Relaxed point defects in Hg3SeS2 (Cc)

Each is one defect in a periodic cell, named by the atoms that it adds and removes. Nearby atoms may have rearranged, and its site needn't be the most stable one. Unless it was free, the lattice is the bulk crystal's, which may come from another functional.

One S vacancy (Hg24S15Se8, charge +2), relaxed in r2SCAN+rVV10:
47
Lattice="-6.1089 -6.3432 6.8853 -6.1089 6.3432 6.8853 -8.5297 -6.3432 -6.9116" pbc="T T T"
Hg -9.793 -7.417 -3.567
S -10.938 -5.348 -2.601
Hg -11.039 -5.203 -0.069
Hg -14.539 -3.104 -0.061
Hg -14.627 -7.399 0.091
Hg -10.976 -1.18 0.056
Hg -3.679 -1.076 0.177
Hg -7.223 -3.053 0.703
S -12.149 -7.389 0.769
Se -8.521 -5.292 0.835
S -1.192 -1.097 0.833
S -12.184 -3.198 0.919
S -4.775 -3.221 0.939
S -8.549 -0.996 0.91
Hg -16.403 -9.621 3.122
Hg -11.876 -6.905 3.176
Hg -11.827 0.609 3.228
Hg -15.773 -5.171 3.429
Hg -8.486 -5.293 3.529
Hg -4.663 -3.3 3.548
Hg -12.209 -3.199 3.522
Hg -8.519 -0.989 3.539
Hg -4.911 1.08 3.599
S -9.721 -3.155 4.183
Se -16.955 -7.397 4.303
S -13.382 -5.314 4.338
S -6.05 -5.279 4.299
Se -6.021 -1.158 4.335
S -6.037 3.214 4.306
Se -9.675 -7.505 4.38
S -16.943 -3.139 4.355
Se -13.441 -1.039 4.383
S -9.674 1.129 4.355
Hg -9.703 -3.101 6.685
Hg -13.352 -5.358 6.911
Hg -6.205 -5.365 6.856
Hg -16.906 -3.061 6.938
Hg -9.859 0.98 6.918
Hg -13.25 -1.099 7.072
Se -18.279 -5.223 7.623
S -7.279 -3.201 7.649
S -14.519 -3.211 7.695
Se -7.314 1.122 7.725
Se -10.892 -5.193 7.806
S -10.858 -1.128 7.815
Hg -14.505 -3.247 10.211
Hg -10.972 -1.021 10.411

One S vacancy (Hg24S15Se8, charge -2), loosely relaxed in r2SCAN+rVV10:
47
Lattice="-6.1089 -6.3432 6.8853 -6.1089 6.3432 6.8853 -8.5297 -6.3432 -6.9116" pbc="T T T"
Hg -9.687 -7.479 -3.39
Hg -9.23 -3.554 -3.404
Hg -6.734 -4.676 -3.274
S -10.908 -5.377 -2.482
Hg -7.106 -2.835 -0.624
Hg -14.519 -11.651 -0.092
Hg -11.003 -9.455 0.039
Hg -14.534 -3.125 0.035
Hg -10.824 -1.171 0.018
Hg -3.517 -1.097 -0.027
Hg -14.462 -7.483 0.088
Hg -10.954 -5.43 0.158
Se -8.337 -5 0.674
S -4.828 -3.145 0.803
S -12.108 -3.235 0.866
S -8.413 -1.062 0.897
S -1.124 -1.04 0.897
S -12.144 -7.465 1.183
Hg -8.387 -5.151 3.36
Hg -4.894 -3.192 3.357
Hg -12.134 -3.284 3.498
Hg -8.774 -0.895 3.461
Hg -4.754 1.103 3.544
Hg -8.504 3.114 3.536
Hg -15.834 -5.286 3.618
Hg -12.477 -7.848 4.005
Se -16.848 -7.701 4.216
Se -9.7 -7.302 4.2
S -5.956 -5.36 4.246
Se -13.261 -1.018 4.237
S -10.027 1.187 4.214
S -13.369 -5.338 4.298
S -17.098 -3.181 4.324
S -9.658 -3.144 4.311
Se -6.148 -1.041 4.327
S -6.048 3.185 4.328
Hg -9.781 1.086 6.774
Hg -13.5 -5.23 6.857
Hg -9.627 -3.08 6.918
Hg -13.472 -1.066 6.882
S -10.944 -1.039 7.698
Se -18.187 -5.357 7.814
Se -10.926 -5.258 7.75
S -7.211 -3.247 7.757
S -14.619 -3.137 7.784
Se -7.299 1.047 7.785
Hg -10.87 -1.141 10.261

One S vacancy (Hg24S15Se8, charge -1, atomic moments summing to 0.7 μB), relaxed in r2SCAN+rVV10:
47
Lattice="-6.1089 -6.3432 6.8853 -6.1089 6.3432 6.8853 -8.5297 -6.3432 -6.9116" pbc="T T T"
Hg -9.655 -7.47 -3.364
Hg -9.424 -3.337 -3.384
Hg -6.568 -4.57 -3.161
S -10.825 -5.311 -2.485
Hg -7.212 -3.042 -0.717
Hg -14.543 -11.68 -0.085
Hg -10.972 -9.457 -0.005
Hg -14.573 -3.112 0.029
Hg -3.544 -1.136 -0.007
Hg -14.49 -7.456 0.054
Hg -10.931 -5.378 0.161
Hg -10.865 -1.125 0.207
Se -8.337 -5.102 0.739
S -4.92 -3.168 0.737
S -8.366 -1.181 0.799
S -12.144 -3.229 0.892
S -1.156 -1.04 0.908
S -12.146 -7.45 1.092
Hg -4.919 -3.212 3.313
Hg -8.474 -5.186 3.442
Hg -8.67 -0.959 3.419
Hg -12.146 -3.286 3.509
Hg -4.691 1.132 3.51
Hg -8.436 3.092 3.515
Hg -15.777 -5.221 3.589
Hg -12.501 -7.903 3.779
Se -9.769 -7.395 4.205
Se -13.231 -0.93 4.218
S -9.918 1.133 4.189
S -13.329 -5.414 4.294
S -6.005 -5.343 4.269
S -17.112 -3.158 4.295
S -9.665 -3.129 4.344
Se -6.082 -1.025 4.3
S -6.012 3.188 4.33
Se -16.916 -7.536 4.363
Hg -9.79 1.092 6.76
Hg -13.516 -5.285 6.856
Hg -13.422 -1.132 6.851
Hg -9.615 -3.098 6.958
Se -10.925 -5.272 7.736
S -10.921 -1.04 7.711
S -14.607 -3.177 7.755
S -7.166 -3.23 7.822
Se -7.314 1.053 7.784
Se -18.247 -5.259 7.939
Hg -10.894 -1.104 10.261

One Se vacancy (Hg24S16Se7, charge +2), relaxed in r2SCAN+rVV10:
47
Lattice="-6.1089 -6.3432 6.8853 -6.1089 6.3432 6.8853 -8.5297 -6.3432 -6.9116" pbc="T T T"
Hg -9.826 -7.331 -3.49
Hg -9.73 -3.259 -3.452
S -7.308 -3.09 -2.558
S -10.931 -5.278 -2.539
Hg -10.602 -8.991 -0.192
Hg -10.629 -1.622 -0.152
Hg -14.595 -7.46 -0.006
Hg -11.045 -5.315 0.048
Hg -7.204 -3.035 0.07
Hg -3.639 -1.166 0.123
Se -8.471 -5.274 0.76
S -12.183 -7.434 0.897
S -12.196 -3.203 0.904
S -4.809 -3.25 0.887
S -1.152 -1.1 0.88
S -8.466 -0.981 0.887
Hg -8.449 -5.212 3.371
Hg -12.127 -7.418 3.48
Hg -12.002 -3.242 3.488
Hg -4.852 -3.179 3.454
Hg -8.609 -1.082 3.46
Hg -4.797 1.138 3.515
Hg -8.521 3.136 3.471
Hg -15.73 -5.171 3.562
Hg -12.168 1.149 4.103
Se -17.052 -7.368 4.244
S -13.31 -5.287 4.245
Se -9.655 -7.372 4.343
S -6.014 -5.285 4.282
S -17.047 -3.142 4.276
Se -13.393 -1.123 4.255
Se -6.077 -1.038 4.287
S -9.7 1.053 4.315
S -6.08 3.173 4.285
S -9.641 -3.188 4.353
Hg -6.67 -5.311 6.666
Hg -13.368 -5.293 6.764
Hg -6.044 3.215 6.809
Hg -9.705 -3.073 6.936
Hg -9.67 1.035 6.917
Hg -13.324 -1.181 6.952
Se -10.911 -5.267 7.754
S -14.565 -3.26 7.769
S -7.252 -3.185 7.786
S -10.916 -1.028 7.755
Se -7.212 1.077 7.809
Hg -11.071 -1.099 10.31

One Se vacancy (Hg24S16Se7, charge -2), loosely relaxed in r2SCAN+rVV10:
47
Lattice="-6.1089 -6.3432 6.8853 -6.1089 6.3432 6.8853 -8.5297 -6.3432 -6.9116" pbc="T T T"
Hg -9.561 -3.272 -3.512
Hg -9.687 -7.519 -3.297
S -10.876 -5.312 -2.59
S -7.161 -3.203 -2.597
Hg -10.942 -5.261 -0.002
Hg -7.466 -2.994 -0.043
Hg -13.968 -11.967 0.128
Hg -14.535 -3.182 0.083
Hg -3.526 -1.156 0.116
Hg -14.629 -7.578 0.16
Hg -11.597 -0.658 0.183
S -8.808 -0.97 0.776
S -12.174 -7.328 0.859
Se -8.41 -5.289 0.912
S -12.108 -3.186 0.88
S -4.931 -3.166 0.869
S -1.14 -1.1 0.98
Hg -11.959 1.447 2.571
Hg -8.57 -1.009 3.349
Hg -12.288 -7.34 3.428
Hg -4.725 -3.261 3.438
Hg -8.401 3.113 3.397
Hg -12.239 -3.145 3.457
Hg -15.92 -5.23 3.551
Hg -8.382 -5.195 3.63
Hg -4.807 1.115 3.592
Se -13.194 -0.741 4.102
S -9.777 1.099 4.193
Se -9.708 -7.41 4.317
S -13.41 -5.228 4.34
S -9.715 -3.133 4.298
Se -6.082 -1.109 4.334
Se -16.984 -7.519 4.374
S -5.942 -5.329 4.387
S -6.019 3.227 4.361
S -17.052 -3.183 4.588
Hg -13.298 -1.094 6.755
Hg -9.92 1.089 6.751
Hg -9.512 -3.213 6.874
Hg -13.517 -5.307 6.951
Hg -17.244 -3.392 7.358
S -7.063 -3.522 7.696
S -14.555 -3.097 7.693
S -10.85 -1.139 7.675
Se -10.947 -5.287 7.772
Se -7.387 1.015 7.766
Hg -10.9 -1.044 10.236

One Se vacancy (Hg24S16Se7, charge -1, atomic moments summing to 0.7 μB), relaxed in r2SCAN+rVV10:
47
Lattice="-6.1089 -6.3432 6.8853 -6.1089 6.3432 6.8853 -8.5297 -6.3432 -6.9116" pbc="T T T"
Hg -9.581 -3.259 -3.389
Hg -9.678 -7.488 -3.315
S -7.118 -3.314 -2.685
S -10.898 -5.314 -2.558
Hg -7.385 -3.051 -0.086
Hg -10.962 -5.253 0.027
Hg -14.639 -7.536 0.139
Hg -14.551 -3.166 0.097
Hg -3.475 -1.124 0.091
Hg -13.999 -11.798 0.178
Hg -11.425 -0.624 0.232
Hg -11.088 -9.661 0.324
S -4.884 -3.15 0.843
S -8.718 -1.013 0.756
S -12.183 -7.366 0.888
Se -8.42 -5.275 0.943
S -12.118 -3.128 0.878
S -1.066 -1.017 0.963
Hg -12.054 1.25 2.46
Hg -8.58 -0.997 3.35
Hg -4.766 -3.262 3.412
Hg -8.409 3.081 3.438
Hg -12.305 -7.386 3.478
Hg -15.894 -5.228 3.515
Hg -12.207 -3.17 3.461
Hg -4.824 1.117 3.61
Hg -8.361 -5.21 3.669
S -9.877 1.089 4.104
Se -13.208 -0.804 4.159
Se -9.703 -7.42 4.306
S -13.404 -5.251 4.315
S -9.696 -3.135 4.301
Se -6.096 -1.109 4.329
Se -17.029 -7.456 4.438
S -6.038 3.228 4.365
S -5.905 -5.325 4.471
S -17.061 -3.172 4.503
Hg -9.961 1.077 6.694
Hg -13.364 -1.112 6.826
Hg -13.447 -5.337 6.928
Hg -9.525 -3.196 6.868
S -14.605 -3.183 7.707
S -10.889 -1.128 7.682
Se -7.423 1.037 7.735
Se -10.92 -5.284 7.789
S -7.105 -3.429 7.789
Hg -10.929 -1.05 10.229

One Hg vacancy (Hg23S16Se8, charge -2), relaxed in r2SCAN+rVV10:
47
Lattice="-6.1089 -6.3432 6.8853 -6.1089 6.3432 6.8853 -8.5297 -6.3432 -6.9116" pbc="T T T"
Hg -9.818 -7.386 -3.442
S -10.925 -5.257 -2.583
S -7.294 -3.117 -2.607
Hg -7.214 -3.099 -0.051
Hg -10.935 -9.336 0.034
Hg -11.044 -5.395 0.044
Hg -14.712 -3.249 0.074
Hg -10.936 -1.148 0.093
Hg -3.606 -1.118 0.092
S -12.361 -7.409 0.712
Se -8.486 -5.25 0.879
S -12.172 -3.219 0.854
S -4.796 -3.238 0.888
S -8.463 -1.068 0.895
S -1.138 -1.051 0.864
Hg -15.857 -9.614 3.223
Hg -12.254 -7.396 3.214
Hg -15.837 -5.193 3.268
Hg -12.103 -3.269 3.438
Hg -4.887 -3.084 3.486
Hg -8.35 -1.042 3.489
Hg -12.12 1.168 3.521
Hg -8.443 3.077 3.491
Hg -8.461 -5.193 3.58
Hg -4.927 0.967 3.58
Se -16.977 -7.418 4.306
Se -9.749 -7.422 4.291
S -13.386 -5.313 4.271
S -6.015 -5.276 4.336
S -17.02 -3.188 4.286
S -9.703 -3.109 4.342
Se -13.367 -1.074 4.292
S -9.695 1.024 4.341
S -6.024 3.189 4.344
Se -6.039 -1.103 4.7
Hg -13.448 -5.309 6.827
Hg -6.211 -5.163 6.953
Hg -9.515 -3.073 6.977
Hg -13.358 -1.13 6.972
Hg -9.56 1.053 6.99
Se -7.049 0.712 7.62
Se -18.248 -5.255 7.728
S -7.106 -2.927 7.66
Se -10.924 -5.227 7.774
S -14.6 -3.216 7.762
S -10.918 -1.045 7.756
Hg -10.975 -1.049 10.347

One interstitial S atom (Hg24S17Se8, charge -2), loosely relaxed in r2SCAN+rVV10:
49
Lattice="-6.1089 -6.3432 6.8853 -6.1089 6.3432 6.8853 -8.5297 -6.3432 -6.9116" pbc="T T T"
Hg -9.871 -7.365 -3.453
S -7.493 -3.164 -3.036
S -11.163 -5.31 -2.682
Hg -6.659 -3.348 -0.454
Hg -10.92 -5.312 -0.134
Hg -14.32 -2.972 -0.044
Hg -10.335 -1.239 -0.011
Hg -14.296 -7.622 0.057
Hg -3.602 -1.139 0.206
S -7.977 -1.451 0.625
Se -8.391 -5.205 0.681
S -11.928 -7.448 0.848
S -11.947 -3.145 0.809
Se -15.444 -5.283 0.926
S -1.089 -1.046 0.877
S -4.531 -3.192 1.241
S -8.824 0.951 2.606
Hg -12.243 1.173 2.933
Hg -16.074 -9.587 3.33
Hg -8.389 -5.101 3.271
Hg -12.374 -3.299 3.336
Hg -12.303 -7.4 3.44
Hg -15.996 -5.264 3.557
Hg -5.239 1.072 3.566
Hg -4.844 -3.028 3.735
Hg -9.313 -1.076 3.699
Hg -9.154 3.026 3.805
Se -13.402 -0.99 4.062
Se -17.245 -7.452 4.281
S -13.479 -5.329 4.263
S -6.065 -5.27 4.26
Se -9.77 -7.261 4.377
S -9.913 -3.294 4.395
S -17.013 -3.116 4.394
Se -6.391 -1.104 4.432
S -6.338 3.183 4.413
S -11.034 1.503 5.238
Hg -13.062 -0.96 6.692
Hg -6.07 -5.335 6.816
Hg -13.457 -5.394 6.898
Hg -16.556 -3.083 6.982
Hg -9.719 -3.045 7.04
Hg -9.277 1.17 6.95
Se -18.032 -5.351 7.305
S -14.184 -3.026 7.59
S -7.247 -3.24 7.659
Se -10.9 -5.25 7.823
S -10.774 -0.92 7.84
Hg -11.325 -1.207 10.289

One interstitial S atom (Hg24S17Se8, charge -1, atomic moments summing to 0.7 μB), loosely relaxed in r2SCAN+rVV10:
49
Lattice="-6.1089 -6.3432 6.8853 -6.1089 6.3432 6.8853 -8.5297 -6.3432 -6.9116" pbc="T T T"
Hg -9.735 -7.392 -3.497
Hg -9.95 -3.198 -3.45
S -7.457 -3.154 -2.885
S -11.009 -5.35 -2.649
Hg -6.604 -3.227 -0.458
Hg -10.977 -5.291 -0.077
Hg -14.465 -3.002 0.043
Hg -10.58 -1.188 0.049
Hg -3.68 -1.185 -0.007
Hg -14.422 -7.601 0.142
Se -8.4 -5.099 0.611
S -8.189 -1.444 0.664
S -12.055 -3.168 0.841
S -1.203 -1.052 0.834
S -12.018 -7.414 0.856
S -4.641 -3.189 1.172
S -9.288 0.947 2.708
Hg -12.25 1.209 2.993
Hg -8.431 -5.246 3.195
Hg -12.308 -7.379 3.441
Hg -12.222 -3.379 3.398
Hg -4.928 0.949 3.434
Hg -15.822 -5.219 3.645
Hg -8.99 -1.244 3.591
Hg -4.825 -3.065 3.732
Hg -8.405 3.112 3.688
Se -13.281 -1.026 4.033
Se -9.712 -7.358 4.218
S -6.105 -5.247 4.247
Se -17.194 -7.375 4.273
S -13.39 -5.327 4.429
S -9.789 -3.363 4.379
S -16.999 -3.088 4.354
Se -6.293 -1.046 4.441
S -5.99 3.135 4.38
S -10.66 1.801 5.062
Hg -13.274 -0.923 6.652
Hg -6.22 -5.329 6.797
Hg -16.712 -3.075 6.976
Hg -9.759 -3.125 7.024
Hg -9.403 0.996 7.045
Hg -13.719 -5.395 7.143
Se -18.208 -5.295 7.312
Se -11.006 -5.318 7.705
S -7.305 -3.235 7.743
S -14.33 -2.995 7.656
S -10.909 -1.003 7.737
Se -7.008 1.059 7.881
Hg -11.212 -1.057 10.252

One interstitial Se atom (Hg24S16Se9, charge -2), loosely relaxed in r2SCAN+rVV10:
49
Lattice="-6.1089 -6.3432 6.8853 -6.1089 6.3432 6.8853 -8.5297 -6.3432 -6.9116" pbc="T T T"
Hg -9.996 -3.292 -3.498
Hg -9.901 -7.328 -3.406
S -7.515 -3.17 -2.98
S -11.263 -5.32 -2.692
Hg -6.644 -3.37 -0.397
Hg -10.921 -5.302 -0.172
Hg -14.246 -2.954 -0.024
Hg -10.294 -1.19 0.021
Hg -14.24 -7.656 0.07
Hg -3.578 -1.131 0.332
S -7.919 -1.401 0.584
Se -8.404 -5.221 0.7
S -11.871 -7.474 0.836
S -11.889 -3.125 0.821
Se -15.423 -5.292 0.866
S -1.062 -1.056 0.913
S -4.494 -3.247 1.228
Se -8.749 0.991 2.573
Hg -12.335 1.183 2.913
Hg -8.425 -5.109 3.29
Hg -12.31 -7.439 3.405
Hg -12.337 -3.233 3.354
Hg -16.076 -5.273 3.455
Hg -5.463 1.088 3.538
Hg -4.816 -3.047 3.711
Hg -9.346 -1.08 3.781
Hg -9.256 3.109 3.835
S -13.508 -5.32 4.087
Se -13.434 -0.975 4.097
Se -17.229 -7.453 4.302
S -6.084 -5.268 4.252
S -17 -3.131 4.385
Se -9.838 -7.198 4.467
S -9.933 -3.32 4.461
Se -6.392 -1.168 4.459
S -6.361 3.247 4.457
S -11.061 1.455 5.234
Hg -13.361 -5.412 6.631
Hg -13.028 -0.954 6.743
Hg -6.115 -5.344 6.79
Hg -9.215 1.16 6.816
Hg -16.501 -3.119 6.975
Hg -9.69 -3.044 7.12
Se -18.048 -5.344 7.301
S -14.115 -3.091 7.504
S -7.222 -3.242 7.709
Se -10.923 -5.245 7.842
S -10.738 -0.898 7.859
Hg -11.293 -1.201 10.296

One interstitial Hg atom (Hg25S16Se8, charge +2), relaxed in r2SCAN+rVV10:
49
Lattice="-6.1089 -6.3432 6.8853 -6.1089 6.3432 6.8853 -8.5297 -6.3432 -6.9116" pbc="T T T"
Hg -10.819 -7.362 -2.55
S -7.169 -3.128 -2.619
S -10.985 -5.006 -2.452
Hg -7.187 -3.039 -0.068
Hg -10.855 -1.12 0.001
Hg -3.804 -1.107 0.048
Hg -14.55 -7.434 0.061
Hg -11.057 -5.166 0.231
S -1.171 -1.027 0.492
S -12.113 -7.383 0.837
Se -8.486 -5.161 0.829
S -4.793 -3.247 0.812
S -8.434 -1.026 0.786
S -12.202 -3.064 0.928
Hg -14.605 -1.029 2.486
Hg -15.601 -9.517 3.295
Hg -4.909 -3.258 3.337
Hg -8.429 -1.025 3.315
Hg -12.169 -7.346 3.406
Hg -15.627 -5.197 3.415
Hg -4.881 1.177 3.437
Hg -8.455 -5.232 3.494
Hg -11.93 -3.233 3.516
Hg -8.424 3.129 3.467
Hg -11.95 1.19 3.612
Se -16.895 -7.395 4.241
S -5.997 -5.348 4.166
S -5.989 3.296 4.169
Se -9.673 -7.408 4.29
S -13.266 -5.232 4.278
S -9.542 -3.096 4.268
Se -5.959 -1.055 4.302
S -9.547 1.034 4.288
S -17.142 -3.366 4.445
Se -13.178 -1.053 4.495
Hg -6.066 -5.139 6.654
Hg -5.965 3.153 6.665
Hg -13.372 -5.285 6.83
Hg -9.652 -3.009 6.806
Hg -9.749 1.01 6.831
Hg -17.066 -3.209 7.133
Hg -13.51 -1.119 7.333
Se -10.87 -5.173 7.7
S -7.251 -3.183 7.695
S -10.972 -1.04 7.656
Se -7.244 1.123 7.709
Se -18.314 -5.375 7.813
S -14.611 -3.276 7.762
Hg -10.807 -1.023 10.207

S in place of one Hg atom (Hg23S17Se8, charge +2), loosely relaxed in r2SCAN+rVV10:
48
Lattice="-6.1089 -6.3432 6.8853 -6.1089 6.3432 6.8853 -8.5297 -6.3432 -6.9116" pbc="T T T"
Hg -9.687 -7.412 -2.983
Hg -9.499 -3.457 -3.043
S -7.1 -3.149 -2.561
S -11.003 -5.339 -2.495
Hg -14.355 -6.954 -0.162
Hg -10.799 -1.224 -0.14
Hg -3.884 -1.01 -0.134
Hg -11.034 -9.563 0
Hg -7.111 -3.125 0.048
Hg -10.998 -5.307 0.121
S -12.186 -3.157 0.772
S -4.686 -3.166 0.828
S -8.442 -1.083 0.801
S -12.142 -7.457 0.886
Se -8.479 -5.204 0.886
S -1.176 -0.899 1.076
Hg -12.201 -3.253 3.29
Hg -12.215 -7.315 3.449
Hg -4.734 -3.191 3.375
Hg -8.66 -1.011 3.351
Hg -12.158 1.092 3.385
Hg -8.49 3.109 3.414
Hg -15.702 -5.262 3.609
Hg -8.181 -5.187 3.583
Hg -4.907 1.18 3.569
Se -16.944 -7.533 4.105
S -9.7 -3.199 4.115
Se -9.638 -7.331 4.202
Se -6.097 -1.094 4.221
S -5.846 -5.214 4.31
S -17.004 -3.21 4.315
S -9.72 1.072 4.25
S -6.084 3.271 4.313
S -13.301 -5.252 4.373
Se -13.257 -1.092 4.388
Hg -10.178 -2.998 6.489
Hg -9.812 1.012 6.77
Hg -6.086 3.341 6.858
Hg -13.445 -5.257 6.975
Hg -13.417 -1.096 7.096
S -6.381 -5.545 7.193
Se -18.338 -5.447 7.659
S -14.686 -3.187 7.734
Se -10.897 -5.154 7.786
S -10.917 -1.03 7.772
Se -7.336 1.197 7.817
S -7.207 -3.925 7.887
Hg -10.998 -1.002 10.376

S in place of one Hg atom (Hg23S17Se8, charge +1, atomic moments summing to 0.7 μB), loosely relaxed in r2SCAN+rVV10:
48
Lattice="-6.1089 -6.3432 6.8853 -6.1089 6.3432 6.8853 -8.5297 -6.3432 -6.9116" pbc="T T T"
Hg -9.44 -3.433 -3.082
Hg -9.591 -7.325 -2.906
S -7.028 -3.253 -2.61
S -10.965 -5.296 -2.39
Hg -4.018 -1.058 -0.193
Hg -14.399 -7.015 -0.126
Hg -10.815 -1.011 -0.059
Hg -7.202 -3.232 -0.033
Hg -14.648 -2.886 0.002
Hg -11.071 -5.254 0.249
S -4.771 -3.239 0.79
S -12.207 -3.055 0.802
S -8.445 -1.159 0.825
S -12.157 -7.461 0.899
Se -8.507 -5.282 0.937
S -1.538 -0.956 1.198
Hg -11.975 1.11 3.008
Hg -4.614 -3.273 3.322
Hg -12.242 -3.229 3.323
Hg -8.573 -1.057 3.424
Hg -12.297 -7.332 3.466
Hg -8.438 3.172 3.494
Hg -15.743 -5.273 3.585
Hg -8.03 -5.156 3.637
Hg -4.848 1.15 3.642
S -9.695 -3.242 4.108
Se -16.91 -7.547 4.152
Se -9.659 -7.267 4.165
Se -6.025 -1.162 4.242
S -9.672 1.072 4.191
S -16.915 -3.139 4.31
Se -13.151 -0.953 4.324
S -13.324 -5.246 4.39
S -5.718 -5.25 4.375
S -6.03 3.295 4.357
Hg -10.036 -3.254 6.536
Hg -9.792 0.986 6.72
Hg -16.944 -3.173 6.922
Hg -13.624 -5.288 6.996
Hg -13.255 -1.035 7.008
S -6.841 -5.6 7.229
Se -18.4 -5.28 7.381
S -10.792 -1.126 7.697
Se -11.06 -5.253 7.849
S -14.56 -3.094 7.771
Se -7.323 1.212 7.791
S -7.531 -3.878 7.939
Hg -10.942 -0.994 10.25

Se in place of one Hg atom (Hg23S16Se9, charge +2), loosely relaxed in r2SCAN+rVV10:
48
Lattice="-6.1089 -6.3432 6.8853 -6.1089 6.3432 6.8853 -8.5297 -6.3432 -6.9116" pbc="T T T"
Hg -9.646 -7.405 -3.508
Hg -9.595 -3.193 -3.26
S -10.839 -5.304 -2.674
S -7.186 -3.122 -2.565
Hg -10.855 -5.225 -0.113
Se -14.6 -7.553 -0.007
Hg -14.459 -3.051 -0.007
Hg -7.146 -3.071 0.018
Hg -3.579 -1.17 0.025
Hg -14.629 -11.598 0.059
Hg -10.9 -1.106 0.069
S -11.98 -7.326 0.816
Se -8.403 -5.233 0.844
S -1.144 -1.064 0.847
S -12.101 -3.224 0.854
S -8.458 -1.069 0.873
S -4.749 -3.214 0.962
Hg -12.213 -7.374 3.362
Hg -12.127 -3.227 3.414
Hg -8.742 -1.053 3.389
Hg -8.516 -5.247 3.465
Hg -4.753 -3.325 3.532
Hg -12.109 1.132 3.5
Hg -4.724 1.287 3.594
Hg -15.742 -5.309 3.708
S -16.963 -3.158 4.201
Se -17.121 -7.444 4.287
Se -9.726 -7.422 4.3
S -13.315 -5.29 4.309
S -9.709 -3.177 4.321
Se -13.304 -1.068 4.333
S -9.671 1.092 4.325
S -6.123 -5.236 4.398
Se -6.094 -1.051 4.394
S -6.158 3.17 4.364
Hg -16.984 -3.074 6.776
Hg -9.973 -3.148 6.819
Hg -10.028 0.987 6.8
Hg -13.404 -5.32 6.882
Hg -13.359 -1.144 6.992
Se -18.224 -5.214 7.734
S -14.592 -3.23 7.693
S -7.374 -2.995 7.716
Se -7.212 0.771 7.655
Se -10.918 -5.354 7.845
S -10.944 -1.08 7.876
Hg -14.644 -3.197 10.212
Hg -11.175 -1.025 10.447

Se in place of one Hg atom (Hg23S16Se9, charge +1, atomic moments summing to 0.7 μB), loosely relaxed in r2SCAN+rVV10:
48
Lattice="-6.1089 -6.3432 6.8853 -6.1089 6.3432 6.8853 -8.5297 -6.3432 -6.9116" pbc="T T T"
Hg -9.705 -7.414 -3.439
Hg -9.597 -3.201 -3.184
S -10.881 -5.292 -2.672
S -7.159 -3.047 -2.614
Hg -10.782 -5.215 -0.111
Hg -14.483 -3.087 -0.065
Hg -14.648 -11.573 0.003
Hg -7.092 -2.97 -0.027
Hg -3.539 -1.141 0.059
Hg -10.997 -1.086 0.167
Se -14.766 -7.689 0.572
S -11.929 -7.309 0.674
Se -8.344 -5.149 0.856
S -12.139 -3.255 0.854
S -4.712 -3.242 0.884
S -8.517 -1.075 0.883
S -1.103 -1.065 0.881
Hg -12.145 -7.353 3.143
Hg -12.18 -3.246 3.423
Hg -4.802 -3.227 3.445
Hg -8.546 3.111 3.386
Hg -8.515 -5.242 3.508
Hg -8.316 -1.036 3.454
Hg -12.177 1.129 3.516
Hg -15.731 -5.271 3.573
Hg -4.818 1.138 3.577
S -16.989 -3.185 4.208
S -9.708 -3.1 4.19
S -9.699 1.005 4.225
Se -9.714 -7.424 4.31
S -13.307 -5.353 4.275
S -6.124 3.163 4.319
Se -17.073 -7.405 4.359
S -6.089 -5.228 4.358
Se -13.333 -1.076 4.365
Se -5.934 -1.083 4.494
Hg -10.092 -3.076 6.634
Hg -10.006 0.93 6.695
Hg -13.388 -5.402 6.849
Hg -16.897 -3.052 6.774
Hg -13.436 -1.118 7.052
Se -18.262 -5.147 7.739
S -14.531 -3.283 7.718
Se -7.343 0.815 7.712
Se -10.898 -5.302 7.796
S -7.591 -3.083 7.843
S -10.982 -1.068 7.869
Hg -11.081 -1.032 10.461

Hg in place of one S atom (Hg25S15Se8, charge +2), relaxed in r2SCAN+rVV10:
48
Lattice="-6.1089 -6.3432 6.8853 -6.1089 6.3432 6.8853 -8.5297 -6.3432 -6.9116" pbc="T T T"
Hg -9.785 -7.416 -3.539
S -10.919 -5.338 -2.585
Hg -7.279 -3.161 -2.533
Hg -11.043 -5.262 -0.04
Hg -14.552 -3.103 -0.048
Hg -14.641 -7.423 0.052
Hg -10.974 -1.14 0.091
Hg -3.641 -1.099 0.156
Hg -7.245 -3.07 0.558
S -12.17 -7.416 0.794
Se -8.521 -5.305 0.85
S -1.179 -1.088 0.848
S -12.168 -3.203 0.877
S -4.798 -3.214 0.919
S -8.533 -0.995 0.891
Hg -16.268 -9.592 3.216
Hg -11.93 -6.975 3.223
Hg -11.884 0.676 3.289
Hg -8.382 3.085 3.342
Hg -12.119 -3.212 3.441
Hg -8.491 -5.267 3.543
Hg -15.772 -5.169 3.459
Hg -4.742 -3.28 3.526
Hg -8.53 -1.002 3.504
Hg -4.86 1.112 3.552
S -9.692 -3.146 4.243
Se -16.98 -7.378 4.323
S -13.372 -5.274 4.322
S -6.048 -5.304 4.291
S -16.993 -3.139 4.326
Se -6.025 -1.109 4.312
S -9.67 1.12 4.345
S -6.027 3.21 4.313
Se -9.668 -7.5 4.359
Se -13.427 -1.103 4.366
Hg -6.203 -5.356 6.834
Hg -9.687 -3.103 6.772
Hg -13.372 -5.328 6.882
Hg -16.917 -3.064 6.89
Hg -9.812 1.014 6.917
Hg -13.268 -1.117 7.039
Se -18.291 -5.206 7.653
S -14.54 -3.209 7.705
S -7.263 -3.208 7.696
Se -7.291 1.109 7.745
Se -10.901 -5.225 7.776
S -10.867 -1.095 7.785
Hg -10.978 -1.044 10.352
